Relaxed structures from a DFT study of a vacancy of O at the 180° domain wall on (010) in polar orthorhombic (Pca21) Hf0.5Zr0.5O2

They can include metastable forms and reference structures, such as a clean host or a free molecule. Learned potentials proposed many of the starting structures, and made any amorphous part.

The defect with the wall at one place (Hf28O111Zr28), relaxed in r2SCAN+rVV10:
167
Lattice="5.0629 5.2509 0 -5.0629 5.2509 0 0.001 0.0001 35.2089" pbc="T T T"
O -1.265 1.373 0.222
O -3.813 6.505 0.225
O 1.25 6.505 0.226
O -1.265 6.624 0.223
Hf 0.027 2.804 1.157
Zr -2.506 5.074 1.162
Zr 2.557 5.074 1.162
Hf 0.027 8.055 1.157
O 1.904 3.27 2.11
O -0.618 4.558 2.138
O 1.905 8.521 2.109
O -0.618 9.809 2.138
O -0.607 1.932 2.883
O -3.151 5.899 2.908
O 1.912 5.899 2.908
O -0.607 7.183 2.883
Hf 0.045 0.172 3.861
Hf 0.045 5.423 3.861
Zr -2.487 7.704 3.854
Zr 2.576 7.704 3.854
O -1.215 3.861 4.818
O -3.761 4.011 4.815
O 1.302 4.011 4.816
O -1.215 9.112 4.818
O 1.302 1.385 5.237
O -1.214 6.486 5.234
O 3.849 6.487 5.234
O 1.303 6.636 5.237
Hf 0.043 2.798 6.19
Zr -2.488 5.079 6.197
Zr 2.575 5.079 6.197
Hf 0.043 8.049 6.19
O -3.154 3.274 7.144
O 1.909 3.274 7.144
O -0.61 4.556 7.169
O -0.61 9.808 7.169
O -0.621 1.933 7.914
O -3.162 5.895 7.943
O 1.901 5.895 7.943
O -0.621 7.184 7.915
Hf 0.022 0.179 8.894
Hf 0.022 5.43 8.894
Zr -2.511 7.7 8.888
Zr 2.552 7.7 8.888
O 1.245 3.88 9.826
O -1.271 3.998 9.829
O 3.792 3.998 9.829
O 1.245 9.131 9.827
O 1.273 1.373 10.272
O -1.242 6.506 10.275
O 3.821 6.506 10.275
O 1.273 6.624 10.273
Hf -0.02 2.804 11.206
Zr -2.55 5.075 11.212
Zr 2.513 5.075 11.212
Hf -0.02 8.055 11.206
O -1.896 3.272 12.161
O 0.626 4.557 12.189
O -1.896 8.523 12.161
O 0.626 9.807 12.19
O 0.612 1.93 12.931
O 0.611 7.181 12.931
O -1.907 5.9 12.956
O 3.156 5.901 12.956
Hf -0.045 0.171 13.909
Hf -0.046 5.422 13.91
Zr -2.576 7.706 13.903
Zr 2.486 7.707 13.902
O 1.212 3.856 14.874
O -1.304 4.017 14.874
O 3.759 4.017 14.872
O 1.213 9.107 14.875
O -1.304 1.395 15.282
O -3.851 6.479 15.28
O 1.212 6.479 15.28
O -1.304 6.644 15.283
Hf -0.042 2.794 16.243
Zr 2.489 5.085 16.25
Hf -0.042 8.044 16.245
Zr -2.575 5.083 16.251
O -1.878 3.294 17.226
O 0.641 4.536 17.247
O -1.881 8.543 17.219
O 0.64 9.788 17.247
O 0.638 1.911 17.944
O 0.636 7.164 17.947
O -1.889 5.916 17.974
O 3.181 5.919 17.968
Hf -0.049 0.17 18.942
Hf -0.053 5.414 18.945
Zr -2.58 7.715 18.936
Zr 2.482 7.714 18.943
O 1.203 3.846 19.92
O -1.304 4.027 19.93
O 3.755 4.026 19.907
O 1.208 9.104 19.921
O 1.191 1.24 20.326
O -1.316 1.396 20.314
O 1.201 6.462 20.313
O -1.312 6.657 20.312
Hf -0.049 2.784 21.288
Zr -2.594 5.111 21.311
Zr 2.487 5.074 21.284
Hf -0.041 8.037 21.279
O -1.867 8.533 22.244
O -1.878 3.296 22.251
O 0.669 4.466 22.322
O 0.634 9.814 22.285
O -1.849 5.916 23.014
O 3.197 5.9 23.002
O 0.668 7.145 22.962
Hf -0.05 0.154 23.982
Hf -0.017 5.419 23.995
Zr -2.555 7.703 23.966
Zr 2.534 7.701 23.973
O 1.233 9.087 24.945
O 1.227 3.843 24.955
O -1.288 4.026 24.953
O 3.774 4.024 24.957
O -3.838 6.471 25.27
O 1.234 6.471 25.346
O -1.292 1.382 25.37
O -1.285 6.639 25.363
Hf -0.031 2.794 26.305
Zr -2.565 5.086 26.314
Zr 2.504 5.076 26.333
Hf -0.02 8.039 26.312
O -1.863 3.294 27.29
O 0.657 4.531 27.321
O -1.855 8.541 27.297
O 0.655 9.791 27.309
O 0.67 1.899 27.99
O -1.864 5.912 28.041
O 3.199 5.916 28.049
O 0.66 7.16 28.015
Hf -0.026 0.166 29.014
Hf -0.028 5.417 29.016
Zr -2.557 7.705 29.007
Zr 2.505 7.709 29.009
O 1.227 3.85 29.979
O -1.289 4.019 29.98
O 3.776 4.018 29.98
O 1.227 9.104 29.979
O -1.288 1.392 30.388
O -3.838 6.481 30.381
O 1.227 6.481 30.388
O -1.29 6.641 30.389
Hf -0.031 2.796 31.349
Hf -0.032 8.047 31.349
Zr -2.564 5.08 31.356
Zr 2.5 5.08 31.355
O -1.895 3.275 32.305
O 0.625 4.555 32.33
O -1.895 8.525 32.305
O 0.624 9.806 32.33
O 0.637 1.93 33.071
O -1.887 5.897 33.1
O 3.177 5.897 33.099
O 0.635 7.182 33.072
Zr -2.541 7.7 34.047
Zr 2.521 7.7 34.047
Hf -0.012 0.178 34.053
Hf -0.011 5.429 34.053
O -1.236 3.881 34.986
O -3.783 3.998 34.989
O 1.28 3.997 34.989
O -1.236 9.132 34.986

The defect with the wall at one place (Hf28O111Zr28), relaxed in r2SCAN+rVV10:
167
Lattice="5.0629 5.2509 0 -5.0629 5.2509 0 0.001 0.0001 35.2089" pbc="T T T"
O -1.211 1.373 0.221
O -3.758 6.507 0.224
O 1.305 6.507 0.224
O -1.211 6.624 0.221
Hf 0.082 2.805 1.156
Zr -2.451 5.076 1.161
Zr 2.612 5.076 1.161
Hf 0.082 8.056 1.156
O -3.104 3.272 2.11
O 1.958 3.273 2.11
O -0.564 4.558 2.139
O -0.564 9.808 2.139
O -0.55 1.931 2.88
O -3.094 5.902 2.904
O 1.969 5.901 2.905
O -0.549 7.182 2.88
Hf 0.108 0.172 3.859
Hf 0.108 5.423 3.859
Zr -2.423 7.707 3.852
Zr 2.639 7.707 3.852
O -1.149 3.857 4.823
O -3.696 4.018 4.822
O 1.367 4.018 4.823
O -1.15 9.108 4.824
O -1.15 1.229 5.229
O -1.15 6.48 5.229
O -3.696 6.647 5.231
O 1.367 6.645 5.232
Hf 0.105 2.795 6.193
Zr -2.426 5.085 6.2
Zr 2.638 5.085 6.201
Hf 0.104 8.045 6.194
O -3.12 3.293 7.168
O 1.941 3.295 7.175
O -0.579 4.538 7.196
O -0.576 9.789 7.196
O -0.576 1.913 7.894
O -3.12 5.921 7.917
O 1.952 5.917 7.923
O -0.575 7.165 7.895
Hf 0.111 0.171 8.892
Hf 0.115 5.415 8.895
Zr -2.42 7.714 8.893
Zr 2.642 7.716 8.886
O -1.141 3.848 9.868
O -3.692 4.027 9.855
O 1.367 4.028 9.878
O -1.146 9.105 9.87
O -1.13 1.242 10.276
O -1.139 6.464 10.262
O -3.685 6.648 10.264
O 1.374 6.657 10.261
Hf 0.11 2.785 11.237
Zr -2.425 5.075 11.234
Hf 0.103 8.038 11.228
Zr 2.655 5.112 11.261
O -3.133 3.282 12.192
O 1.942 3.297 12.199
O -0.57 9.816 12.233
O -0.606 4.467 12.269
O -0.606 7.147 12.911
O -3.132 5.9 12.953
O 1.91 5.917 12.963
Hf 0.111 0.155 13.93
Hf 0.077 5.42 13.944
Zr -2.473 7.703 13.922
Zr 2.615 7.704 13.917
O -1.167 3.844 14.903
O -3.714 4.024 14.904
O 1.349 4.026 14.901
O -1.173 9.089 14.893
O -1.164 1.221 15.218
O -1.172 6.472 15.295
O -3.71 6.633 15.32
O 1.346 6.639 15.312
Hf 0.092 2.795 16.254
Zr -2.443 5.077 16.282
Zr 2.627 5.086 16.264
Hf 0.081 8.04 16.261
O -3.146 3.29 17.245
O 1.925 3.295 17.238
O -0.595 4.532 17.268
O -0.593 9.793 17.257
O -0.608 1.899 17.938
O -3.136 5.916 17.998
O 1.926 5.913 17.99
O -0.598 7.161 17.963
Hf 0.088 0.166 18.963
Hf 0.089 5.418 18.965
Zr -2.443 7.71 18.958
Zr 2.618 7.706 18.956
O -1.165 3.851 19.928
O -3.714 4.019 19.929
O 1.351 4.019 19.929
O -1.165 9.105 19.927
O -1.163 1.231 20.329
O -1.165 6.482 20.336
O -3.713 6.643 20.336
O 1.352 6.642 20.338
Hf 0.094 2.797 21.299
Zr -2.438 5.08 21.304
Zr 2.626 5.081 21.305
Hf 0.094 8.048 21.298
O -3.106 3.275 22.254
O 1.958 3.275 22.254
O -0.563 4.556 22.278
O -0.562 9.807 22.278
O -0.575 1.93 23.019
O -3.114 5.898 23.047
O 1.949 5.898 23.048
O -0.573 7.183 23.021
Hf 0.074 0.178 24.002
Hf 0.074 5.429 24.002
Zr -2.459 7.701 23.996
Zr 2.604 7.701 23.996
O 1.298 3.881 24.934
O -1.218 3.998 24.937
O 3.845 3.998 24.937
O 1.298 9.132 24.934
O -1.189 1.255 25.383
O -1.189 6.506 25.383
O -3.736 6.624 25.379
O 1.327 6.624 25.38
Hf 0.035 2.804 26.315
Zr -2.495 5.075 26.321
Zr 2.568 5.075 26.321
Hf 0.035 8.055 26.315
O -1.842 3.271 27.267
O -4.383 4.559 27.295
O 0.68 4.559 27.295
O -1.842 8.522 27.267
O 0.669 1.932 28.04
O 0.669 7.183 28.041
O -1.849 5.899 28.066
O 3.213 5.9 28.066
Hf 0.018 0.173 29.019
Hf 0.018 5.424 29.019
Zr -2.514 7.705 29.012
Zr 2.549 7.705 29.012
O 1.277 3.862 29.976
O -1.24 4.011 29.973
O 3.823 4.011 29.973
O 1.277 9.113 29.976
O -1.24 1.386 30.394
O -3.786 6.487 30.392
O 1.276 6.487 30.392
O -1.24 6.637 30.395
Hf 0.019 2.798 31.348
Hf 0.019 8.049 31.348
Zr -2.512 5.08 31.355
Zr 2.55 5.08 31.355
O -1.846 3.275 32.302
O -4.39 4.557 32.327
O 0.673 4.557 32.327
O -1.846 8.525 32.302
O 0.685 1.933 33.072
O -1.837 5.896 33.1
O 3.225 5.896 33.1
O 0.685 7.184 33.072
Zr -2.489 7.701 34.047
Zr 2.574 7.701 34.047
Hf 0.041 0.179 34.052
Hf 0.041 5.43 34.052
O -1.181 3.881 34.984
O -3.729 3.999 34.987
O 1.334 3.999 34.987
O -1.181 9.132 34.985

The defect with the wall at one place (Hf28O111Zr28), relaxed in r2SCAN+rVV10:
167
Lattice="5.0629 5.2509 0 -5.0629 5.2509 0 0.001 0.0001 35.2089" pbc="T T T"
O -1.268 1.373 0.223
O -3.816 6.506 0.226
O 1.247 6.506 0.226
O -1.269 6.624 0.223
Hf 0.023 2.804 1.158
Zr -2.509 5.075 1.164
Zr 2.553 5.075 1.164
Hf 0.024 8.055 1.158
O 1.901 3.27 2.11
O -0.621 4.558 2.138
O 1.901 8.521 2.11
O -0.621 9.809 2.138
O -0.611 1.932 2.884
O -3.155 5.899 2.909
O 1.908 5.899 2.909
O -0.611 7.183 2.884
Hf 0.041 0.173 3.862
Hf 0.041 5.424 3.862
Zr -2.491 7.705 3.855
Zr 2.572 7.704 3.855
O -1.218 3.862 4.819
O -3.765 4.011 4.816
O 1.298 4.011 4.816
O -1.218 9.113 4.818
O 1.298 1.386 5.238
O -1.218 6.487 5.236
O 3.845 6.487 5.235
O 1.298 6.637 5.238
Hf 0.039 2.798 6.191
Zr -2.492 5.08 6.198
Zr 2.571 5.08 6.199
Hf 0.039 8.049 6.191
O 1.905 3.274 7.145
O 1.905 8.526 7.145
O -0.614 4.557 7.17
O -0.614 9.809 7.169
O -0.626 1.933 7.915
O -3.166 5.896 7.944
O 1.896 5.896 7.944
O -0.625 7.185 7.916
Hf 0.018 0.18 8.895
Hf 0.017 5.43 8.896
Zr -2.515 7.701 8.89
Zr 2.547 7.701 8.889
O 1.24 3.881 9.827
O -1.276 3.999 9.832
O 3.788 4 9.829
O 1.241 9.132 9.828
O 1.268 1.374 10.273
O -1.247 6.507 10.277
O 3.816 6.508 10.275
O 1.269 6.625 10.274
Hf -0.024 2.805 11.207
Zr -2.555 5.076 11.214
Zr 2.509 5.077 11.213
Hf -0.024 8.055 11.209
O -1.899 3.275 12.167
O 0.622 4.558 12.19
O -1.902 8.523 12.159
O 0.62 9.809 12.19
O 0.609 1.931 12.931
O 0.606 7.184 12.934
O -1.918 5.9 12.96
O 3.154 5.904 12.954
Hf -0.05 0.175 13.908
Hf -0.054 5.419 13.911
Zr -2.581 7.712 13.902
Zr 2.481 7.71 13.908
O 1.205 3.855 14.877
O -1.303 4.02 14.887
O 3.756 4.019 14.863
O 1.21 9.112 14.878
O 1.195 1.247 15.294
O -1.313 1.392 15.281
O 1.204 6.468 15.281
O -1.309 6.652 15.28
Hf -0.047 2.787 16.248
Zr 2.49 5.073 16.245
Hf -0.038 8.039 16.24
Zr -2.591 5.111 16.273
O -1.881 3.296 17.209
O -1.869 8.532 17.201
O 0.63 9.817 17.243
O 0.669 4.467 17.28
O 0.663 7.149 17.926
O -1.85 5.915 17.977
O 3.193 5.9 17.965
Hf -0.049 0.155 18.942
Zr -2.554 7.704 18.928
Zr 2.535 7.702 18.934
Hf -0.016 5.419 18.956
O 1.229 3.843 19.915
O -1.287 4.026 19.914
O 3.776 4.024 19.916
O 1.234 9.088 19.905
O -3.837 6.471 20.23
O -1.291 1.383 20.33
O 1.235 6.471 20.306
O -1.284 6.639 20.324
Hf -0.03 2.794 21.266
Zr -2.564 5.087 21.275
Zr 2.505 5.077 21.294
Hf -0.018 8.039 21.273
O -1.858 3.297 22.253
O 0.662 4.529 22.283
O -1.851 8.543 22.259
O 0.659 9.79 22.271
O 0.673 1.897 22.948
O -1.862 5.914 23
O 3.201 5.917 23.008
O 0.663 7.159 22.973
Hf -0.028 0.164 23.974
Hf -0.029 5.416 23.976
Zr -2.558 7.706 23.967
Zr 2.504 7.711 23.969
O 1.225 3.845 24.946
O -1.29 4.024 24.948
O 3.774 4.024 24.948
O 1.225 9.099 24.946
O -1.289 1.399 25.344
O -3.839 6.473 25.337
O 1.225 6.474 25.344
O -1.291 6.649 25.346
Hf -0.029 2.792 26.314
Zr -2.562 5.084 26.321
Zr 2.502 5.083 26.32
Hf -0.029 8.043 26.314
O -1.867 3.291 27.29
O 0.655 4.536 27.316
O -1.866 8.541 27.29
O 0.654 9.787 27.316
O 0.656 1.909 28.012
O -1.866 5.916 28.04
O 3.197 5.917 28.039
O 0.654 7.161 28.015
Hf -0.029 0.167 29.016
Hf -0.029 5.418 29.016
Zr -2.561 7.708 29.009
Zr 2.501 7.708 29.009
O 1.225 3.853 29.981
O -1.292 4.019 29.979
O 3.771 4.019 29.979
O 1.225 9.104 29.981
O -1.293 1.39 30.388
O -3.84 6.481 30.386
O 1.224 6.481 30.387
O -1.293 6.641 30.388
Hf -0.035 2.796 31.35
Zr -2.566 5.08 31.357
Zr 2.496 5.08 31.357
Hf -0.035 8.047 31.35
O -1.898 3.274 32.305
O 0.621 4.555 32.33
O -1.898 8.525 32.305
O 0.621 9.806 32.33
O 0.632 1.93 33.072
O -1.89 5.897 33.1
O 3.173 5.897 33.1
O 0.632 7.181 33.072
Zr -2.545 7.7 34.048
Zr 2.518 7.701 34.048
Hf -0.015 0.178 34.054
Hf -0.015 5.429 34.054
O -1.239 3.881 34.986
O -3.786 3.998 34.989
O 1.277 3.998 34.989
O -1.239 9.132 34.986

The defect with the wall at one place (Hf28O111Zr28), relaxed in r2SCAN+rVV10:
167
Lattice="5.0629 5.2509 0 -5.0629 5.2509 0 0.001 0.0001 35.2089" pbc="T T T"
O -1.269 1.374 0.223
O -3.816 6.507 0.226
O 1.247 6.507 0.226
O -1.269 6.625 0.223
Hf 0.023 2.804 1.158
Zr -2.51 5.076 1.165
Zr 2.553 5.076 1.164
Hf 0.023 8.056 1.158
O 1.898 3.273 2.113
O -0.624 4.558 2.141
O 1.898 8.524 2.113
O -0.624 9.808 2.141
O -0.613 1.932 2.883
O -3.156 5.901 2.908
O 1.906 5.901 2.908
O -0.612 7.183 2.883
Hf 0.043 0.172 3.862
Hf 0.043 5.423 3.862
Zr -2.489 7.707 3.856
Zr 2.574 7.707 3.856
O -1.216 3.858 4.826
O -3.763 4.017 4.824
O 1.3 4.017 4.825
O -1.216 9.109 4.826
O 1.3 1.394 5.235
O -1.217 6.481 5.233
O 3.846 6.481 5.233
O 1.3 6.645 5.235
Hf 0.037 2.794 6.197
Zr -2.494 5.084 6.203
Zr 2.569 5.084 6.204
Hf 0.037 8.045 6.196
O 1.877 3.291 7.171
O -0.644 4.539 7.197
O 1.877 8.542 7.171
O -0.643 9.791 7.197
O -0.644 1.915 7.9
O -3.187 5.916 7.926
O 1.876 5.916 7.926
O -0.644 7.165 7.899
Hf 0.035 0.169 8.9
Hf 0.034 5.42 8.899
Zr -2.496 7.709 8.893
Zr 2.567 7.71 8.892
O -1.222 3.856 9.865
O -3.767 4.02 9.863
O 1.294 4.019 9.862
O -1.221 9.106 9.863
O 1.296 1.391 10.275
O -1.22 6.482 10.27
O 3.843 6.483 10.269
O 1.296 6.643 10.271
Hf 0.036 2.798 11.233
Zr -2.495 5.081 11.243
Zr 2.568 5.083 11.24
Hf 0.038 8.048 11.233
O 1.899 3.277 12.188
O -0.623 4.555 12.214
O 1.898 8.528 12.191
O -0.617 9.81 12.211
O -0.634 1.932 12.954
O -3.172 5.898 12.993
O 1.888 5.9 12.98
O -0.636 7.183 12.952
Hf 0.014 0.178 13.934
Hf 0.011 5.429 13.936
Zr -2.52 7.705 13.932
Zr 2.545 7.703 13.935
O 1.233 3.885 14.867
O -1.273 3.998 14.884
O 3.786 3.997 14.861
O 1.238 9.132 14.872
O 1.255 1.388 15.331
O -1.251 6.51 15.316
O 3.81 6.5 15.315
O 1.264 6.615 15.313
Hf -0.034 2.799 16.25
Zr 2.509 5.062 16.246
Hf -0.02 8.048 16.244
Zr -2.57 5.098 16.272
O -1.912 3.27 17.183
O -1.898 8.505 17.178
O 0.608 9.837 17.224
O 0.642 4.491 17.258
O -1.884 5.893 18.003
O 3.154 5.873 17.996
O 0.626 7.169 17.956
Hf -0.052 0.16 18.944
Zr -2.546 7.7 18.937
Zr 2.537 7.695 18.937
Hf -0.017 5.422 18.96
O 1.234 3.85 19.907
O -1.283 4.017 19.91
O 3.781 4.014 19.912
O 1.238 9.096 19.901
O -3.833 6.478 20.232
O -1.286 1.375 20.339
O 1.24 6.476 20.313
O -1.278 6.632 20.333
Hf -0.025 2.795 21.262
Zr -2.562 5.084 21.273
Zr 2.51 5.075 21.293
Hf -0.012 8.039 21.271
O -1.858 3.295 22.25
O 0.662 4.531 22.279
O -1.85 8.541 22.256
O 0.659 9.791 22.268
O 0.671 1.898 22.948
O -1.864 5.911 23.002
O 3.198 5.915 23.01
O 0.661 7.161 22.975
Hf -0.026 0.165 23.974
Hf -0.028 5.416 23.975
Zr -2.557 7.705 23.966
Zr 2.505 7.71 23.969
O 1.227 3.846 24.944
O -1.289 4.023 24.947
O 3.775 4.023 24.946
O 1.227 9.1 24.945
O -1.287 1.399 25.344
O -3.838 6.475 25.337
O 1.227 6.475 25.344
O -1.289 6.648 25.345
Hf -0.027 2.793 26.314
Zr -2.561 5.085 26.32
Zr 2.503 5.083 26.319
Hf -0.028 8.043 26.313
O -1.866 3.292 27.289
O 0.656 4.537 27.316
O -1.865 8.542 27.29
O 0.655 9.788 27.315
O 0.657 1.91 28.012
O -1.865 5.917 28.04
O 3.198 5.918 28.038
O 0.655 7.162 28.014
Hf -0.028 0.168 29.015
Hf -0.028 5.419 29.015
Zr -2.56 7.709 29.009
Zr 2.502 7.709 29.008
O 1.225 3.854 29.981
O -1.291 4.02 29.979
O 3.772 4.02 29.979
O 1.225 9.105 29.981
O -1.292 1.391 30.387
O -3.839 6.482 30.386
O 1.224 6.482 30.386
O -1.292 6.642 30.388
Hf -0.035 2.797 31.35
Hf -0.034 8.048 31.35
Zr -2.566 5.081 31.357
Zr 2.497 5.081 31.357
O -1.898 3.275 32.305
O 0.621 4.556 32.33
O -1.898 8.526 32.305
O 0.621 9.807 32.33
O 0.633 1.931 33.072
O -1.89 5.898 33.1
O 3.173 5.898 33.1
O 0.633 7.183 33.072
Zr -2.545 7.702 34.048
Zr 2.518 7.702 34.048
Hf -0.015 0.179 34.054
Hf -0.015 5.43 34.054
O -1.239 3.882 34.987
O -3.786 3.999 34.99
O 1.277 3.999 34.99
O -1.239 9.133 34.987

The defect with the wall at one place (Hf28O111Zr28), relaxed in r2SCAN+rVV10:
167
Lattice="5.0629 5.2509 0 -5.0629 5.2509 0 0.001 0.0001 35.2089" pbc="T T T"
O -1.215 1.373 0.219
O -3.763 6.506 0.222
O 1.3 6.506 0.222
O -1.215 6.624 0.219
Hf 0.078 2.804 1.153
Zr -2.455 5.075 1.159
Zr 2.608 5.075 1.159
Hf 0.078 8.055 1.153
O -3.108 3.272 2.108
O 1.954 3.272 2.108
O -0.568 4.557 2.137
O -0.568 9.808 2.137
O -0.553 1.93 2.878
O -3.097 5.901 2.903
O 1.966 5.901 2.903
O -0.553 7.181 2.878
Zr -2.427 7.707 3.85
Zr 2.636 7.706 3.85
Hf 0.104 0.171 3.857
Hf 0.104 5.422 3.857
O -1.153 3.857 4.822
O -3.7 4.017 4.82
O 1.363 4.017 4.82
O -1.153 9.107 4.822
O -1.153 1.229 5.227
O -1.153 6.48 5.227
O -3.7 6.645 5.229
O 1.363 6.645 5.23
Hf 0.102 2.794 6.191
Zr -2.429 5.084 6.198
Zr 2.634 5.084 6.198
Hf 0.102 8.045 6.191
O -3.123 3.292 7.168
O 1.94 3.292 7.168
O -0.58 4.538 7.194
O -0.58 9.788 7.195
O -0.577 1.912 7.892
O -3.119 5.918 7.918
O 1.944 5.917 7.919
O -0.576 7.163 7.892
Hf 0.108 0.168 8.893
Hf 0.108 5.418 8.893
Zr -2.423 7.711 8.886
Zr 2.64 7.711 8.886
O -1.146 3.85 9.864
O -3.693 4.025 9.863
O 1.371 4.024 9.864
O -1.146 9.101 9.866
O -1.145 1.225 10.261
O -1.145 6.476 10.261
O 1.371 6.65 10.264
O -3.692 6.651 10.262
Hf 0.11 2.795 11.231
Zr -2.422 5.086 11.237
Zr 2.642 5.085 11.238
Hf 0.109 8.044 11.232
O -3.115 3.292 12.205
O 1.945 3.294 12.212
O -0.573 4.539 12.232
O -0.572 9.79 12.233
O -0.575 1.912 12.93
O -0.573 7.165 12.934
O -3.118 5.921 12.955
O 1.953 5.917 12.961
Hf 0.111 0.172 13.93
Hf 0.114 5.416 13.933
Zr -2.42 7.713 13.93
Zr 2.642 7.714 13.924
O -1.141 3.855 14.896
O -3.692 4.021 14.886
O 1.368 4.023 14.909
O -1.146 9.11 14.901
O -1.13 1.25 15.315
O -1.138 6.472 15.305
O -3.684 6.64 15.305
O 1.375 6.648 15.303
Hf 0.117 2.792 16.267
Zr -2.421 5.07 16.268
Zr 2.661 5.107 16.294
Hf 0.109 8.043 16.261
O -3.092 3.261 17.201
O 1.976 3.281 17.209
O -0.533 9.833 17.243
O -0.567 4.492 17.276
O -3.105 5.872 18.015
O 1.939 5.897 18.025
O -0.58 7.171 17.969
Hf 0.089 0.174 18.965
Hf 0.059 5.435 18.978
Zr -2.497 7.694 18.955
Zr 2.588 7.7 18.959
O 1.291 3.889 19.904
O -1.224 3.999 19.904
O 3.837 3.994 19.895
O 1.292 9.135 19.902
O -1.193 1.264 20.273
O -1.204 6.508 20.343
O -3.745 6.616 20.357
O 1.313 6.618 20.357
Hf 0.028 2.806 21.269
Zr -2.503 5.071 21.287
Zr 2.565 5.074 21.267
Hf 0.02 8.053 21.277
O -1.843 3.266 22.228
O -1.849 8.524 22.23
O -4.387 4.552 22.26
O 0.679 4.552 22.259
O 0.664 1.93 22.997
O -1.856 5.898 23.027
O 3.217 5.908 23.004
O 0.658 7.181 23.003
Hf 0.007 0.173 23.976
Hf 0.008 5.42 23.977
Zr -2.526 7.706 23.971
Zr 2.536 7.704 23.97
O 1.265 3.855 24.943
O -1.252 4.014 24.939
O 3.811 4.018 24.938
O 1.265 9.107 24.942
O -1.253 1.392 25.346
O -3.798 6.479 25.348
O 1.267 6.477 25.347
O -1.251 6.643 25.351
Hf 0.011 2.792 26.311
Zr -2.52 5.083 26.317
Zr 2.542 5.082 26.319
Hf 0.012 8.044 26.31
O -1.829 3.289 27.285
O -4.371 4.538 27.311
O 0.692 4.537 27.312
O -1.828 8.54 27.285
O 0.693 1.913 28.014
O -1.828 5.914 28.041
O 3.236 5.915 28.04
O 0.693 7.163 28.012
Hf 0.015 0.168 29.013
Hf 0.014 5.419 29.013
Zr -2.518 7.707 29.006
Zr 2.545 7.708 29.006
O 1.27 3.854 29.978
O -1.246 4.018 29.975
O 3.817 4.018 29.975
O 1.27 9.105 29.978
O -1.247 1.39 30.386
O -3.794 6.481 30.384
O 1.269 6.481 30.384
O -1.247 6.641 30.386
Hf 0.012 2.796 31.346
Hf 0.012 8.047 31.346
Zr -2.519 5.08 31.354
Zr 2.543 5.08 31.354
O -1.85 3.275 32.302
O 0.669 4.555 32.327
O -1.85 8.526 32.302
O 0.669 9.806 32.327
O 0.683 1.931 33.069
O -1.84 5.897 33.097
O 3.223 5.897 33.097
O 0.683 7.182 33.068
Zr -2.493 7.7 34.044
Zr 2.57 7.7 34.044
Hf 0.037 0.178 34.05
Hf 0.037 5.429 34.05
O -1.186 3.881 34.983
O -3.733 3.998 34.986
O 1.33 3.998 34.986
O -1.186 9.132 34.983
